Relaxed point defects in PtTh2N2 (P-3m1)

Each is one defect in a periodic cell, named by the atoms that it adds and removes. Nearby atoms may have rearranged, and its site needn't be the most stable one. Unless it was free, the lattice is the bulk crystal's, which may come from another functional.

One N vacancy (N23Pt12Th24), relaxed in r2SCAN+D4:
59
Lattice="8.014 0 -7.0148 -4.007 6.9403 -7.0148 4.007 6.9403 7.0148" pbc="T T T"
N 1.949 5.784 -9.6
N 6.042 5.769 -9.599
Th 3.989 4.661 -9.017
Th 1.862 8.02 -8.953
Th 6.148 8.013 -8.953
Pt 4.015 7.078 -7.074
Pt 2.119 10.334 -7.074
Pt 5.887 10.349 -7.074
Pt 2.026 3.479 -6.988
Pt 5.991 3.497 -6.995
Pt -0.073 6.933 -6.977
Pt 8 13.851 -6.995
Th 8.014 2.313 -5.16
Th 2.026 5.78 -4.98
Th 6.031 5.785 -4.952
Th -0.009 9.235 -4.952
Th 4.007 9.254 -4.96
Th 8.005 9.275 -4.98
Th 5.999 12.741 -4.952
Th 4.025 2.318 -4.934
Th -2.017 5.797 -4.934
N 0.009 4.636 -4.394
N 4.059 4.62 -4.368
N 2.002 8.084 -4.391
N 6.022 8.102 -4.391
N 3.997 11.574 -4.391
N 7.994 11.616 -4.368
N 6.126 1.229 -4.266
N 8.019 4.49 -4.266
N -2.124 8.161 -4.266
N 0 2.313 -2.62
N 3.978 2.294 -2.584
N 2.047 5.759 -2.61
N 6.039 5.831 -2.585
N 10.015 5.818 -2.584
N 0.027 9.206 -2.585
N 4.007 9.254 -2.591
N 8.013 9.303 -2.61
N 1.961 12.699 -2.61
Th 1.972 1.133 -2.031
Th 0.036 4.611 -2.031
Th 4.046 4.626 -2.002
Th 2.032 8.069 -2.009
Th 6.02 8.136 -2.009
Th 10.013 8.136 -2.031
Th -0.021 11.534 -2.002
Th 3.969 11.556 -2.009
Th 8.018 4.788 -1.938
Pt 2.036 3.473 0.019
Pt 0.043 6.881 0.038
Pt 4.003 6.916 0.027
Pt 8.044 7.007 0.038
Pt 1.985 10.426 0.027
Th 5.996 5.765 2.035
Th 4.007 9.254 2.026
Th 1.998 5.765 2.08
N 3.975 4.585 2.647
N 1.991 8.1 2.621
N 6.014 8.085 2.621
